Relaxed structures from a DFT study of these cases:
- Si2H6 adsorbed on amorphous SiO2 with 4.1 OH per nm²
- the reaction O-H* + Si2H6 → O-SiH2(SiH3)* + H2 on amorphous SiO2 with 4.1 OH per nm²
- the reaction O-H* + Si2H6 → O-SiH3* + SiH4 on amorphous SiO2 with 4.1 OH per nm²

They can include metastable forms and reference structures, such as a clean host or a free molecule. Learned potentials proposed many of the starting structures, and made any amorphous part.

A slab (H18O60Si31), relaxed in r2SCAN+rVV10 with the first 34 atoms held:
109
Lattice="12.0481 0 0 -0.1842 12.0409 0 0 0 30" pbc="T T F"
H 6.495 8.504 6
H 1.397 2.37 6.221
H 5.891 4.253 6.189
H 11.44 11.547 6.236
O 0.269 11.59 6.618
O 0.771 2.226 6.933
O 8.161 3.645 7.092
H 10.634 4.226 7.212
Si 6.606 3.958 7.436
Si 6.571 8.685 7.449
Si 0.771 0.764 7.654
O 7.192 10.182 7.744
H 2.94 4.14 7.884
Si 9.444 3.98 8.027
O 5.941 2.668 8.148
O 7.549 7.546 8.092
O 5.076 8.57 8.086
O 2.237 0.405 8.21
O 6.488 5.182 8.481
O 9.145 0.083 8.704
O 11.695 0.874 8.784
O 9.067 5.368 8.81
O 3.884 10.753 8.875
O 9.703 2.679 8.951
Si 7.654 6.183 8.968
Si 7.948 10.878 9
Si 3.326 0.06 9.346
Si 10.2 1.178 9.301
Si 4.285 9.267 9.312
O 8.806 9.659 9.647
O 2.968 8.441 9.835
O 6.863 11.426 10.101
O 5.329 9.28 10.562
O 2.308 11.819 10.685
Si 3.013 4.291 9.328
O 3 5.887 9.46
O 4.471 1.165 9.66
Si 5.366 2.516 9.67
O 4.384 3.749 9.988
O 1.805 3.577 10.143
O 7.32 6.417 10.536
Si 2.847 7.02 10.569
O 6.528 2.626 10.812
O 10.352 1.096 10.902
Si 9.196 9.471 11.216
O 1.402 6.794 11.277
O 11.73 3.28 11.549
O 10.682 9.991 11.505
O 4.133 7.026 11.571
Si 1.299 3.304 11.66
O 8.998 7.958 11.715
Si 7.107 11.491 11.705
O 9.043 3.181 11.776
Si 10.453 2.365 11.913
Si 4.959 8.397 11.909
O 7.963 0.863 12.036
Si 7.609 2.436 12.011
Si 7.654 7.08 11.966
Si 2.011 0.277 12.143
O 8.18 10.363 12.103
O 1.946 1.911 12.216
O 0.336 11.775 12.375
O 6.405 7.994 12.49
O 1.707 4.572 12.622
Si 1.179 6.116 12.739
O 5.864 11.321 12.726
O 3.965 9.25 12.848
Si 11.429 10.566 12.816
O 7.939 6.048 13.17
O 2.767 11.618 13.269
O 10.728 1.829 13.403
O 11.72 6.127 13.352
O 0.23 9.305 13.366
O 7.134 2.759 13.525
O 1.97 7.163 13.713
O 10.372 11.217 13.888
Si 3.372 10.271 13.957
H 4.715 5.649 14.089
Si 1.177 8.444 14.369
Si 5.954 11.276 14.377
Si 10.312 0.699 14.472
H 8.02 10.422 14.499
Si 8.244 6.458 14.727
O 9.709 7.186 14.748
O 8.753 0.931 14.811
Si 11.198 6.596 14.84
O 6.231 0.727 14.949
Si 7.391 1.848 14.875
O 2.286 9.49 14.884
O 7.138 10.262 14.856
O 4.576 10.67 14.937
H 3.145 2.559 15.013
H 7.044 8.345 15.126
H 1.458 4.205 15.403
O 7.119 7.407 15.363
O 0.158 7.745 15.425
Si 4.392 5.478 15.527
O 8.358 5.109 15.629
O 11.27 0.956 15.75
Si 2.823 3.763 15.819
O 11.099 5.316 15.844
H 11.856 4.724 15.93
H 9.268 4.932 15.925
H 7.551 3.694 16.069
H 3.868 6.751 16.083
O 7.315 2.753 16.184
H 5.606 5.079 16.274
H 11.185 0.398 16.524
H 2.723 3.38 17.25

A slab (H18O60Si31), relaxed in r2SCAN+rVV10 with the first 34 atoms held:
109
Lattice="12.0481 0 0 -0.1842 12.0409 0 0 0 30" pbc="T T F"
H 6.495 8.504 6
H 1.397 2.37 6.221
H 5.891 4.253 6.189
H 11.44 11.547 6.236
O 0.269 11.59 6.618
O 0.771 2.226 6.933
O 8.161 3.645 7.092
H 10.634 4.226 7.212
Si 6.606 3.958 7.436
Si 6.571 8.685 7.449
Si 0.771 0.764 7.654
O 7.192 10.182 7.744
H 2.94 4.14 7.884
Si 9.444 3.98 8.027
O 5.941 2.668 8.148
O 7.549 7.546 8.092
O 5.076 8.57 8.086
O 2.237 0.405 8.21
O 6.488 5.182 8.481
O 9.145 0.083 8.704
O 11.695 0.874 8.784
O 9.067 5.368 8.81
O 3.884 10.753 8.875
O 9.703 2.679 8.951
Si 7.654 6.183 8.968
Si 7.948 10.878 9
Si 3.326 0.06 9.346
Si 10.2 1.178 9.301
Si 4.285 9.267 9.312
O 8.806 9.659 9.647
O 2.968 8.441 9.835
O 6.863 11.426 10.101
O 5.329 9.28 10.562
O 2.308 11.819 10.685
Si 3.01 4.291 9.33
O 2.999 5.887 9.462
O 4.471 1.164 9.661
Si 5.365 2.516 9.669
O 4.381 3.747 9.988
O 1.802 3.58 10.149
O 7.32 6.418 10.536
Si 2.848 7.02 10.571
O 6.531 2.627 10.807
O 10.349 1.092 10.903
Si 9.2 9.471 11.214
O 1.403 6.795 11.281
O 10.69 9.986 11.495
O 11.731 3.268 11.564
O 4.135 7.026 11.571
Si 1.299 3.303 11.666
O 8.999 7.959 11.714
Si 7.108 11.489 11.705
O 9.045 3.175 11.787
Si 10.453 2.352 11.925
Si 4.959 8.399 11.909
O 7.958 0.863 12.041
Si 7.607 2.437 12.01
Si 7.654 7.082 11.964
Si 2.016 0.278 12.144
O 8.186 10.364 12.102
O 1.954 1.912 12.22
O 0.341 11.776 12.373
O 6.406 7.998 12.489
O 1.703 4.573 12.629
Si 1.178 6.119 12.743
O 5.867 11.315 12.727
O 3.965 9.251 12.848
Si 11.435 10.563 12.806
O 7.937 6.05 13.17
O 2.773 11.62 13.269
O 10.724 1.807 13.413
O 11.717 6.134 13.352
O 0.238 9.303 13.356
O 7.119 2.766 13.518
O 1.97 7.162 13.72
O 10.372 11.211 13.869
Si 3.374 10.272 13.958
H 4.742 5.681 14.066
Si 1.179 8.449 14.37
Si 5.955 11.277 14.379
Si 10.295 0.67 14.48
H 8.026 10.426 14.517
Si 8.241 6.467 14.724
O 9.705 7.195 14.744
O 8.743 0.951 14.815
Si 11.195 6.61 14.838
O 6.221 0.732 14.944
Si 7.376 1.857 14.868
O 2.288 9.493 14.884
O 7.14 10.269 14.864
O 4.579 10.668 14.939
H 3.114 2.626 14.986
H 7.046 8.356 15.136
H 1.466 4.294 15.439
O 7.114 7.414 15.359
O 0.157 7.753 15.424
Si 4.422 5.524 15.506
O 8.359 5.118 15.629
O 11.212 0.758 15.808
Si 2.836 3.827 15.813
O 11.102 5.33 15.847
H 9.267 4.951 15.932
H 11.898 4.796 15.966
H 7.541 3.708 16.057
H 3.928 6.808 16.063
O 7.31 2.765 16.178
H 5.627 5.096 16.249
H 10.904 1.29 16.543
H 2.764 3.435 17.243

A slab (H18O60Si31), relaxed in r2SCAN+rVV10 with the first 34 atoms held:
109
Lattice="12.0481 0 0 -0.1842 12.0409 0 0 0 30" pbc="T T F"
H 6.495 8.504 6
H 1.397 2.37 6.221
H 5.891 4.253 6.189
H 11.44 11.547 6.236
O 0.269 11.59 6.618
O 0.771 2.226 6.933
O 8.161 3.645 7.092
H 10.634 4.226 7.212
Si 6.606 3.958 7.436
Si 6.571 8.685 7.449
Si 0.771 0.764 7.654
O 7.192 10.182 7.744
H 2.94 4.14 7.884
Si 9.444 3.98 8.027
O 5.941 2.668 8.148
O 7.549 7.546 8.092
O 5.076 8.57 8.086
O 2.237 0.405 8.21
O 6.488 5.182 8.481
O 9.145 0.083 8.704
O 11.695 0.874 8.784
O 9.067 5.368 8.81
O 3.884 10.753 8.875
O 9.703 2.679 8.951
Si 7.654 6.183 8.968
Si 7.948 10.878 9
Si 3.326 0.06 9.346
Si 10.2 1.178 9.301
Si 4.285 9.267 9.312
O 8.806 9.659 9.647
O 2.968 8.441 9.835
O 6.863 11.426 10.101
O 5.329 9.28 10.562
O 2.308 11.819 10.685
Si 3.013 4.291 9.328
O 2.998 5.886 9.461
O 4.471 1.165 9.661
Si 5.366 2.516 9.67
O 4.384 3.749 9.987
O 1.806 3.574 10.143
O 7.321 6.417 10.536
Si 2.846 7.02 10.57
O 6.529 2.627 10.809
O 10.352 1.096 10.902
Si 9.195 9.473 11.217
O 1.401 6.795 11.277
O 10.68 9.994 11.51
O 11.731 3.279 11.55
O 4.133 7.025 11.569
Si 1.3 3.303 11.66
O 8.998 7.959 11.714
Si 7.106 11.492 11.705
O 9.044 3.181 11.78
Si 10.454 2.364 11.915
Si 4.959 8.397 11.908
O 7.963 0.864 12.033
Si 7.608 2.437 12.009
Si 7.654 7.08 11.965
Si 2.012 0.276 12.144
O 8.177 10.363 12.104
O 1.947 1.91 12.217
O 0.338 11.774 12.376
O 6.405 7.994 12.489
O 1.708 4.573 12.621
Si 1.178 6.116 12.738
O 5.863 11.325 12.726
O 3.966 9.25 12.848
Si 11.427 10.569 12.822
O 7.94 6.049 13.171
O 2.768 11.616 13.269
O 10.731 1.826 13.403
O 11.719 6.125 13.351
O 0.226 9.306 13.374
O 7.125 2.76 13.52
O 1.968 7.163 13.712
O 10.374 11.225 13.893
Si 3.372 10.269 13.958
H 4.713 5.661 14.085
Si 1.176 8.443 14.372
Si 5.951 11.28 14.378
Si 10.303 0.705 14.476
H 8.016 10.42 14.48
Si 8.244 6.464 14.727
O 9.709 7.189 14.747
O 8.741 0.934 14.803
Si 11.197 6.594 14.84
Si 7.381 1.852 14.871
O 2.288 9.486 14.884
O 7.14 10.27 14.855
O 4.577 10.668 14.938
O 6.221 0.732 14.951
H 3.112 2.585 15.052
H 7.046 8.354 15.126
H 1.453 4.265 15.407
O 7.119 7.415 15.36
O 0.16 7.738 15.427
Si 4.399 5.501 15.526
O 8.355 5.117 15.633
O 11.241 0.968 15.768
Si 2.809 3.808 15.836
O 11.089 5.312 15.841
H 11.847 4.719 15.925
H 9.267 4.935 15.921
H 7.549 3.701 16.064
H 3.896 6.782 16.08
O 7.314 2.759 16.18
H 5.613 5.088 16.266
H 11.016 0.555 16.603
H 2.693 3.451 17.273

A slab (H18O60Si31), relaxed in r2SCAN+rVV10 with the first 34 atoms held:
109
Lattice="12.0481 0 0 -0.1842 12.0409 0 0 0 30" pbc="T T F"
H 6.495 8.504 6
H 1.397 2.37 6.221
H 5.891 4.253 6.189
H 11.44 11.547 6.236
O 0.269 11.59 6.618
O 0.771 2.226 6.933
O 8.161 3.645 7.092
H 10.634 4.226 7.212
Si 6.606 3.958 7.436
Si 6.571 8.685 7.449
Si 0.771 0.764 7.654
O 7.192 10.182 7.744
H 2.94 4.14 7.884
Si 9.444 3.98 8.027
O 5.941 2.668 8.148
O 7.549 7.546 8.092
O 5.076 8.57 8.086
O 2.237 0.405 8.21
O 6.488 5.182 8.481
O 9.145 0.083 8.704
O 11.695 0.874 8.784
O 9.067 5.368 8.81
O 3.884 10.753 8.875
O 9.703 2.679 8.951
Si 7.654 6.183 8.968
Si 7.948 10.878 9
Si 3.326 0.06 9.346
Si 10.2 1.178 9.301
Si 4.285 9.267 9.312
O 8.806 9.659 9.647
O 2.968 8.441 9.835
O 6.863 11.426 10.101
O 5.329 9.28 10.562
O 2.308 11.819 10.685
Si 3.016 4.291 9.33
O 3.02 5.888 9.452
O 4.473 1.163 9.661
Si 5.368 2.513 9.67
O 4.383 3.742 9.992
O 1.805 3.59 10.154
O 7.323 6.418 10.536
Si 2.855 7.016 10.563
O 6.534 2.624 10.806
O 10.352 1.092 10.903
Si 9.197 9.473 11.215
O 1.404 6.779 11.255
O 10.685 9.996 11.493
O 11.736 3.263 11.572
O 4.134 7.025 11.573
Si 1.304 3.306 11.671
O 9.002 7.96 11.715
Si 7.106 11.49 11.706
O 9.048 3.176 11.782
Si 10.454 2.35 11.927
Si 4.961 8.397 11.91
O 7.962 0.862 12.039
Si 7.611 2.436 12.009
Si 7.657 7.082 11.965
Si 2.014 0.278 12.143
O 8.179 10.362 12.103
O 1.964 1.915 12.225
O 0.336 11.786 12.372
O 6.407 7.995 12.489
O 1.703 4.576 12.636
Si 1.177 6.124 12.724
O 5.862 11.324 12.726
Si 11.429 10.573 12.806
O 3.97 9.249 12.852
O 7.94 6.049 13.169
O 11.71 6.134 13.321
O 2.767 11.61 13.263
O 10.711 1.809 13.419
O 0.228 9.313 13.359
O 7.127 2.767 13.517
O 1.96 7.178 13.689
O 10.367 11.216 13.87
Si 3.367 10.266 13.959
H 4.375 4.106 14.269
Si 1.168 8.447 14.363
Si 5.942 11.286 14.379
Si 10.282 0.671 14.484
H 8.011 10.428 14.521
Si 8.236 6.46 14.728
O 8.728 0.939 14.816
Si 11.194 6.586 14.816
O 9.705 7.179 14.755
O 6.203 0.744 14.942
Si 7.37 1.858 14.869
O 2.279 9.488 14.883
O 7.124 10.277 14.868
O 4.567 10.677 14.94
H 0.789 3.231 15.032
H 7.021 8.336 15.137
H 2.263 1.367 15.351
O 7.107 7.398 15.365
O 0.15 7.732 15.409
Si 3.733 4.241 15.601
O 8.346 5.11 15.631
H 11.779 4.574 15.668
H 3.188 5.616 15.741
O 11.193 0.773 15.818
Si 1.956 2.735 15.828
O 11.123 5.274 15.786
H 9.26 4.929 15.91
H 7.537 3.708 16.063
O 7.32 2.761 16.182
H 10.839 1.231 16.582
H 4.734 4.002 16.667
H 1.497 2.674 17.241

A slab (H18O60Si31), relaxed in r2SCAN+rVV10 with the first 34 atoms held:
109
Lattice="12.0481 0 0 -0.1842 12.0409 0 0 0 30" pbc="T T F"
H 6.495 8.504 6
H 1.397 2.37 6.221
H 5.891 4.253 6.189
H 11.44 11.547 6.236
O 0.269 11.59 6.618
O 0.771 2.226 6.933
O 8.161 3.645 7.092
H 10.634 4.226 7.212
Si 6.606 3.958 7.436
Si 6.571 8.685 7.449
Si 0.771 0.764 7.654
O 7.192 10.182 7.744
H 2.94 4.14 7.884
Si 9.444 3.98 8.027
O 5.941 2.668 8.148
O 7.549 7.546 8.092
O 5.076 8.57 8.086
O 2.237 0.405 8.21
O 6.488 5.182 8.481
O 9.145 0.083 8.704
O 11.695 0.874 8.784
O 9.067 5.368 8.81
O 3.884 10.753 8.875
O 9.703 2.679 8.951
Si 7.654 6.183 8.968
Si 7.948 10.878 9
Si 3.326 0.06 9.346
Si 10.2 1.178 9.301
Si 4.285 9.267 9.312
O 8.806 9.659 9.647
O 2.968 8.441 9.835
O 6.863 11.426 10.101
O 5.329 9.28 10.562
O 2.308 11.819 10.685
Si 3.012 4.291 9.329
O 2.996 5.886 9.463
O 4.471 1.165 9.661
Si 5.366 2.516 9.67
O 4.384 3.749 9.988
O 1.806 3.574 10.143
O 7.32 6.417 10.536
Si 2.846 7.02 10.571
O 6.528 2.626 10.812
O 10.352 1.096 10.902
Si 9.196 9.471 11.216
O 1.401 6.797 11.279
O 11.73 3.279 11.55
O 10.682 9.99 11.505
O 4.133 7.026 11.57
Si 1.299 3.303 11.66
O 8.998 7.958 11.714
Si 7.106 11.491 11.705
O 9.043 3.181 11.779
Si 10.453 2.363 11.915
Si 4.959 8.398 11.909
O 7.964 0.863 12.034
Si 7.609 2.436 12.011
Si 7.653 7.08 11.965
Si 2.012 0.276 12.144
O 8.179 10.362 12.104
O 1.947 1.91 12.217
O 0.337 11.774 12.374
O 6.405 7.994 12.49
O 1.707 4.573 12.62
Si 1.179 6.117 12.74
O 5.864 11.324 12.726
O 3.965 9.251 12.849
Si 11.43 10.565 12.816
O 7.938 6.047 13.169
O 2.767 11.618 13.269
O 10.731 1.825 13.403
O 11.719 6.127 13.354
O 0.232 9.303 13.365
O 7.132 2.757 13.524
O 1.969 7.162 13.716
O 10.374 11.216 13.887
Si 3.372 10.271 13.958
H 4.698 5.652 14.063
Si 1.177 8.444 14.37
Si 5.954 11.277 14.378
Si 10.311 0.697 14.472
H 8.014 10.409 14.474
Si 8.243 6.46 14.726
O 9.707 7.19 14.744
O 8.751 0.928 14.805
Si 11.195 6.598 14.84
Si 7.392 1.846 14.875
O 2.286 9.491 14.884
O 7.139 10.262 14.853
O 4.577 10.67 14.938
O 6.23 0.727 14.953
H 3.087 2.581 15.067
H 7.042 8.347 15.127
H 1.444 4.283 15.392
O 7.116 7.408 15.36
O 0.157 7.746 15.425
Si 4.4 5.489 15.507
O 8.359 5.113 15.63
O 11.264 0.955 15.754
Si 2.793 3.818 15.833
O 11.091 5.321 15.847
H 11.852 4.734 15.939
H 9.271 4.937 15.924
H 7.559 3.695 16.067
H 3.92 6.774 16.074
O 7.326 2.752 16.184
H 5.619 5.055 16.227
H 11.133 0.44 16.551
H 2.668 3.481 17.274

A slab (H18O60Si31), relaxed in r2SCAN+rVV10 with the first 34 atoms held:
109
Lattice="12.0481 0 0 -0.1842 12.0409 0 0 0 30" pbc="T T F"
H 6.495 8.504 6
H 1.397 2.37 6.221
H 5.891 4.253 6.189
H 11.44 11.547 6.236
O 0.269 11.59 6.618
O 0.771 2.226 6.933
O 8.161 3.645 7.092
H 10.634 4.226 7.212
Si 6.606 3.958 7.436
Si 6.571 8.685 7.449
Si 0.771 0.764 7.654
O 7.192 10.182 7.744
H 2.94 4.14 7.884
Si 9.444 3.98 8.027
O 5.941 2.668 8.148
O 7.549 7.546 8.092
O 5.076 8.57 8.086
O 2.237 0.405 8.21
O 6.488 5.182 8.481
O 9.145 0.083 8.704
O 11.695 0.874 8.784
O 9.067 5.368 8.81
O 3.884 10.753 8.875
O 9.703 2.679 8.951
Si 7.654 6.183 8.968
Si 7.948 10.878 9
Si 3.326 0.06 9.346
Si 10.2 1.178 9.301
Si 4.285 9.267 9.312
O 8.806 9.659 9.647
O 2.968 8.441 9.835
O 6.863 11.426 10.101
O 5.329 9.28 10.562
O 2.308 11.819 10.685
Si 3.014 4.289 9.328
O 3.005 5.885 9.459
O 4.471 1.164 9.66
Si 5.366 2.514 9.67
O 4.384 3.746 9.989
O 1.805 3.573 10.142
O 7.322 6.418 10.536
Si 2.85 7.019 10.567
O 6.529 2.621 10.809
O 10.351 1.096 10.903
Si 9.194 9.472 11.217
O 1.399 6.797 11.263
O 10.677 9.998 11.509
O 11.728 3.277 11.55
O 4.133 7.025 11.572
Si 1.296 3.304 11.659
O 8.999 7.959 11.716
Si 7.103 11.49 11.705
O 9.04 3.179 11.78
Si 10.45 2.363 11.916
Si 4.96 8.397 11.909
O 7.963 0.86 12.038
Si 7.606 2.433 12.012
Si 7.655 7.079 11.967
Si 2.008 0.275 12.142
O 8.173 10.359 12.105
O 1.942 1.91 12.219
O 0.333 11.776 12.38
O 6.405 7.991 12.491
O 1.701 4.578 12.614
Si 1.176 6.121 12.724
O 5.858 11.322 12.724
O 3.965 9.252 12.846
Si 11.419 10.572 12.824
O 7.944 6.044 13.168
O 11.713 6.131 13.328
O 2.765 11.617 13.267
O 10.725 1.831 13.408
O 0.213 9.309 13.38
O 7.12 2.758 13.52
O 1.961 7.166 13.701
O 10.36 11.228 13.89
Si 3.366 10.267 13.956
Si 1.167 8.439 14.368
Si 5.946 11.273 14.376
Si 10.293 0.706 14.478
H 8.001 10.392 14.457
H 3.436 3.042 14.596
Si 8.246 6.437 14.73
O 8.737 0.949 14.816
Si 11.204 6.573 14.828
O 9.713 7.16 14.765
O 6.213 0.725 14.948
Si 7.366 1.854 14.876
O 2.281 9.481 14.879
O 7.131 10.261 14.852
O 4.568 10.67 14.938
H 7.024 8.305 15.141
H 1.112 3.302 15.174
O 7.119 7.37 15.379
O 0.155 7.725 15.421
O 8.362 5.077 15.617
Si 2.481 3.073 15.73
O 11.243 0.961 15.766
H 11.838 4.604 15.761
O 11.136 5.265 15.8
H 9.273 4.891 15.9
H 7.526 3.694 16.078
H 1.919 11.982 16.097
O 7.267 2.757 16.186
H 11.098 0.451 16.565
H 2.796 4.238 16.599
Si 2.482 1.087 16.958
H 3.821 0.843 17.544
H 1.485 1.194 18.056

A slab (H12O60Si29), relaxed in r2SCAN+rVV10 with the first 34 atoms held:
101
Lattice="12.0481 0 0 -0.1842 12.0409 0 0 0 30" pbc="T T F"
H 6.495 8.504 6
H 1.397 2.37 6.221
H 5.891 4.253 6.189
H 11.44 11.547 6.236
O 0.269 11.59 6.618
O 0.771 2.226 6.933
O 8.161 3.645 7.092
H 10.634 4.226 7.212
Si 6.606 3.958 7.436
Si 6.571 8.685 7.449
Si 0.771 0.764 7.654
O 7.192 10.182 7.744
H 2.94 4.14 7.884
Si 9.444 3.98 8.027
O 5.941 2.668 8.148
O 7.549 7.546 8.092
O 5.076 8.57 8.086
O 2.237 0.405 8.21
O 6.488 5.182 8.481
O 9.145 0.083 8.704
O 11.695 0.874 8.784
O 9.067 5.368 8.81
O 3.884 10.753 8.875
O 9.703 2.679 8.951
Si 7.654 6.183 8.968
Si 7.948 10.878 9
Si 3.326 0.06 9.346
Si 10.2 1.178 9.301
Si 4.285 9.267 9.312
O 8.806 9.659 9.647
O 2.968 8.441 9.835
O 6.863 11.426 10.101
O 5.329 9.28 10.562
O 2.308 11.819 10.685
Si 3.02 4.287 9.325
O 3.026 5.883 9.451
O 4.471 1.162 9.659
Si 5.364 2.512 9.663
O 4.387 3.745 9.991
O 1.812 3.563 10.13
O 7.336 6.411 10.543
Si 2.857 7.015 10.557
O 6.54 2.624 10.781
O 10.362 1.102 10.901
O 1.403 6.779 11.239
Si 9.172 9.491 11.224
O 10.645 10.038 11.518
O 11.755 3.273 11.554
O 4.13 7.029 11.575
O 9.057 3.203 11.719
Si 1.323 3.291 11.653
O 9.014 7.969 11.704
Si 7.089 11.51 11.712
Si 10.459 2.38 11.9
Si 4.974 8.39 11.914
O 7.978 0.875 12.022
Si 7.632 2.45 11.964
Si 7.688 7.075 11.97
Si 1.99 0.267 12.136
O 8.124 10.348 12.107
O 1.964 1.901 12.218
O 0.302 11.802 12.357
O 6.41 7.95 12.505
O 1.76 4.561 12.598
Si 1.181 6.087 12.689
O 5.833 11.411 12.736
Si 11.398 10.601 12.829
O 4.014 9.242 12.892
O 8.044 6.054 13.171
O 11.717 6.04 13.277
O 2.708 11.568 13.259
O 10.67 1.871 13.408
O 0.188 9.333 13.378
O 7.154 2.817 13.465
O 1.92 7.149 13.69
O 10.364 11.264 13.907
Si 3.335 10.247 13.968
Si 1.097 8.412 14.355
Si 5.873 11.416 14.392
Si 10.283 0.731 14.483
Si 8.375 6.502 14.705
O 8.71 0.95 14.813
Si 7.399 1.941 14.832
H 7.605 8.706 14.815
O 6.174 0.883 14.945
Si 11.442 6.211 14.896
O 8.34 8.087 14.95
O 2.254 9.427 14.874
O 7.063 10.449 14.934
O 4.506 10.769 14.94
H 7.955 10.816 14.905
O 9.87 6.064 15.13
O 0.054 7.655 15.357
O 7.308 5.671 15.638
O 0.072 5.005 15.745
O 11.206 0.855 15.802
H 7.379 3.894 15.895
H 0.996 5.086 15.986
O 7.485 2.942 16.077
H 11.21 1.694 16.268
H 7.163 6.042 16.512

A slab (H16O60Si31), relaxed in r2SCAN+rVV10 with the first 34 atoms held:
107
Lattice="12.0481 0 0 -0.1842 12.0409 0 0 0 30" pbc="T T F"
H 6.495 8.504 6
H 1.397 2.37 6.221
H 5.891 4.253 6.189
H 11.44 11.547 6.236
O 0.269 11.59 6.618
O 0.771 2.226 6.933
O 8.161 3.645 7.092
H 10.634 4.226 7.212
Si 6.606 3.958 7.436
Si 6.571 8.685 7.449
Si 0.771 0.764 7.654
O 7.192 10.182 7.744
H 2.94 4.14 7.884
Si 9.444 3.98 8.027
O 5.941 2.668 8.148
O 7.549 7.546 8.092
O 5.076 8.57 8.086
O 2.237 0.405 8.21
O 6.488 5.182 8.481
O 9.145 0.083 8.704
O 11.695 0.874 8.784
O 9.067 5.368 8.81
O 3.884 10.753 8.875
O 9.703 2.679 8.951
Si 7.654 6.183 8.968
Si 7.948 10.878 9
Si 3.326 0.06 9.346
Si 10.2 1.178 9.301
Si 4.285 9.267 9.312
O 8.806 9.659 9.647
O 2.968 8.441 9.835
O 6.863 11.426 10.101
O 5.329 9.28 10.562
O 2.308 11.819 10.685
Si 3.021 4.284 9.323
O 3.024 5.88 9.45
O 4.471 1.163 9.66
Si 5.364 2.513 9.665
O 4.388 3.746 9.992
O 1.814 3.549 10.119
O 7.331 6.41 10.54
Si 2.853 7.014 10.554
O 6.534 2.626 10.793
O 10.351 1.094 10.902
O 1.393 6.78 11.223
Si 9.175 9.491 11.223
O 11.747 3.263 11.532
O 10.648 10.036 11.519
Si 1.315 3.282 11.64
O 4.125 7.028 11.573
O 9.052 3.198 11.724
O 9.016 7.967 11.692
Si 7.087 11.506 11.713
Si 10.455 2.375 11.897
Si 4.974 8.387 11.913
O 7.967 0.875 12.035
Si 7.627 2.451 11.975
Si 7.693 7.073 11.965
Si 1.991 0.262 12.138
O 8.125 10.347 12.106
O 1.96 1.898 12.219
O 0.305 11.794 12.361
O 6.408 7.938 12.505
O 1.739 4.558 12.577
Si 1.166 6.087 12.672
O 5.833 11.402 12.74
Si 11.397 10.595 12.833
O 4.017 9.236 12.895
O 8.058 6.045 13.155
O 11.705 6.038 13.264
O 2.71 11.561 13.26
O 10.681 1.871 13.404
H 4.459 4.783 13.391
O 0.179 9.326 13.39
O 7.16 2.822 13.483
O 1.914 7.146 13.67
O 10.363 11.263 13.907
Si 3.336 10.239 13.973
Si 1.093 8.399 14.356
Si 5.879 11.403 14.396
Si 10.299 0.732 14.483
Si 8.395 6.498 14.695
O 8.727 0.957 14.815
Si 7.41 1.932 14.843
H 7.64 8.703 14.8
Si 4.322 4.578 14.853
Si 11.443 6.182 14.89
O 8.391 8.092 14.868
O 2.254 9.412 14.873
O 7.07 10.436 14.933
O 4.508 10.763 14.943
H 7.965 10.794 14.892
O 6.191 0.87 14.952
O 9.871 6.023 15.132
H 4.527 3.151 15.196
H 2.941 4.953 15.271
O 0.056 7.625 15.354
O 0.072 4.962 15.714
O 7.34 5.715 15.66
H 5.437 7.427 15.662
O 11.232 0.857 15.792
H 1.022 4.978 15.855
H 7.561 3.871 15.957
Si 5.745 6.016 16.029
O 7.474 2.916 16.107
H 11.266 1.701 16.247
H 5.587 5.858 17.494

A slab (H14O60Si30), relaxed in r2SCAN+rVV10 with the first 34 atoms held:
104
Lattice="12.0481 0 0 -0.1842 12.0409 0 0 0 30" pbc="T T F"
H 6.495 8.504 6
H 1.397 2.37 6.221
H 5.891 4.253 6.189
H 11.44 11.547 6.235
O 0.269 11.591 6.618
O 0.771 2.226 6.933
O 8.161 3.645 7.092
H 10.633 4.226 7.212
Si 6.606 3.958 7.436
Si 6.571 8.685 7.449
Si 0.771 0.764 7.654
O 7.192 10.182 7.744
H 2.94 4.14 7.884
Si 9.444 3.98 8.027
O 5.941 2.668 8.148
O 7.549 7.546 8.092
O 5.076 8.57 8.086
O 2.237 0.405 8.21
O 6.488 5.182 8.481
O 9.145 0.083 8.704
O 11.695 0.874 8.784
O 9.067 5.368 8.81
O 3.884 10.753 8.875
O 9.703 2.679 8.951
Si 7.654 6.183 8.968
Si 7.948 10.878 9.001
Si 3.326 0.06 9.346
Si 10.2 1.178 9.301
Si 4.285 9.267 9.312
O 8.806 9.659 9.647
O 2.968 8.441 9.835
O 6.863 11.426 10.101
O 5.329 9.28 10.562
O 2.308 11.819 10.685
Si 3.018 4.295 9.33
O 3.013 5.891 9.456
O 4.469 1.166 9.66
Si 5.367 2.514 9.67
O 4.388 3.749 9.987
O 1.813 3.591 10.159
O 7.324 6.418 10.536
Si 2.854 7.019 10.569
O 6.528 2.619 10.812
O 10.354 1.096 10.901
Si 9.199 9.473 11.215
O 1.41 6.78 11.275
O 11.731 3.28 11.55
O 10.685 10 11.5
O 4.138 7.026 11.573
Si 1.3 3.31 11.672
O 9.006 7.959 11.712
Si 7.109 11.49 11.706
O 9.041 3.183 11.767
Si 10.45 2.369 11.907
Si 4.964 8.399 11.91
O 7.968 0.861 12.038
Si 7.61 2.434 12.011
Si 7.66 7.083 11.966
Si 2.015 0.278 12.144
O 8.182 10.362 12.102
O 1.945 1.913 12.226
O 0.34 11.78 12.389
O 6.411 7.998 12.487
O 1.693 4.569 12.652
Si 1.181 6.12 12.743
O 5.867 11.321 12.728
O 3.968 9.252 12.848
Si 11.426 10.57 12.816
O 7.946 6.052 13.171
O 11.717 6.137 13.346
O 2.776 11.62 13.264
O 10.719 1.832 13.399
O 0.222 9.308 13.368
O 7.142 2.76 13.524
O 1.967 7.173 13.713
O 10.367 11.224 13.882
Si 3.375 10.273 13.956
Si 1.173 8.45 14.37
Si 5.957 11.279 14.381
Si 10.301 0.697 14.469
H 8.031 10.443 14.556
Si 8.239 6.464 14.731
O 8.756 0.945 14.829
Si 11.197 6.599 14.837
O 9.708 7.185 14.76
O 6.232 0.731 14.947
Si 7.388 1.857 14.882
O 2.281 9.5 14.879
O 7.136 10.265 14.866
O 4.577 10.673 14.937
H 7.037 8.345 15.138
O 7.112 7.405 15.364
O 0.156 7.746 15.425
O 8.347 5.111 15.63
H 1.737 0.804 15.719
H 0.675 2.957 15.653
O 11.226 0.89 15.773
H 11.817 4.648 15.841
O 11.114 5.306 15.829
H 9.252 4.936 15.935
H 7.534 3.707 16.073
Si 0.586 1.583 16.231
O 7.305 2.764 16.187
H 0.613 1.675 17.703
